Relaxed surfaces of Bi3SbSe6 (R3m)

Miller indices refer to the conventional cell with roughly a = 4.1 Å, c = 56.5 Å. A slab's termination, or an adsorbate's site, needn't be the most stable one. Unless it was free, the lattice is the bulk crystal's, which may come from another functional.

A (11-20) slab (12 Bi, 4 Sb and 24 Se atoms), relaxed in RPBE with the first 20 atoms held:
40
Lattice="7.0367 0 0 2.3456 18.8005 0 0 0 20.5539" pbc="T T F"
Se 5.864 1.607 9.261
Se 1.173 4.018 9.261
Bi 3.518 5.623 9.261
Se 5.864 7.562 9.261
Bi 8.209 9.496 9.261
Se 3.518 11.103 9.261
Se 5.864 13.507 9.261
Sb 8.209 15.032 9.261
Se 3.518 16.859 9.261
Bi 5.864 18.798 9.261
Se 2.346 1.607 11.293
Se 4.691 4.018 11.293
Bi 7.037 5.623 11.293
Se 2.346 7.562 11.293
Bi 4.691 9.496 11.293
Se 7.037 11.103 11.293
Se 2.346 13.507 11.293
Sb 4.691 15.032 11.293
Se 7.037 16.859 11.293
Bi 2.346 18.798 11.293
Se 2.417 1.234 7.046
Se 4.635 4.339 7.066
Se 7.098 10.774 7.06
Se 2.33 13.734 7.218
Bi 7.027 0.032 7.285
Bi 7.016 5.609 7.317
Bi 4.712 9.504 7.322
Se 2.352 7.558 7.401
Sb 4.624 14.999 7.405
Se 7.086 16.832 7.454
Sb 8.143 14.999 13.149
Se 3.568 16.832 13.1
Bi 3.498 5.609 13.237
Se 5.87 7.558 13.153
Bi 1.194 9.504 13.232
Bi 3.509 0.032 13.269
Se 5.848 13.734 13.336
Se 5.935 1.234 13.508
Se 1.116 4.339 13.488
Se 3.58 10.774 13.493

A (11-20) slab with H added as an adsorbate (12 Bi, 1 H, 4 Sb and 24 Se atoms, net moment 1 μB), relaxed in RPBE with the first 20 atoms held:
41
Lattice="7.0367 0 0 2.3456 18.8005 0 0 0 20.5539" pbc="T T F"
Se 2.417 1.234 5.796
Se 4.635 4.339 5.816
Se 7.098 10.774 5.81
Bi 7.027 0.032 6.035
Se 2.33 13.734 5.968
Bi 7.016 5.609 6.067
Bi 4.712 9.504 6.072
Se 2.352 7.558 6.151
Sb 4.624 14.999 6.155
Se 7.086 16.832 6.204
Se 5.864 1.607 8.011
Se 1.173 4.018 8.011
Bi 3.518 5.623 8.011
Se 5.864 7.562 8.011
Bi 8.209 9.496 8.011
Se 3.518 11.103 8.011
Se 5.864 13.507 8.011
Sb 8.209 15.032 8.011
Se 3.518 16.859 8.011
Bi 5.864 18.798 8.011
Se 2.427 1.96 10.253
Se 6.917 11.28 10.314
Bi 4.601 9.658 10.4
Bi 7.065 0.567 10.768
H 2.933 12.506 10.93
Se 1.995 7.931 11.649
Se 5.948 2.698 11.929
Se 6.82 17.676 11.958
Se 3.477 11.786 12.105
Bi 3.579 1.403 12.648
Bi 7.938 10.284 12.609
Bi 6.303 6.16 12.69
Sb 4.064 16.024 12.959
Se 5.474 8.777 13.162
Se 3.306 18.506 13.421
Se 4.036 4.998 13.758
Se 8.875 14.862 13.89
Bi 2.742 7.246 14.298
Sb 7.573 17.009 14.455
Se 7.542 5.894 15.053
Se 5.396 15.631 15.149
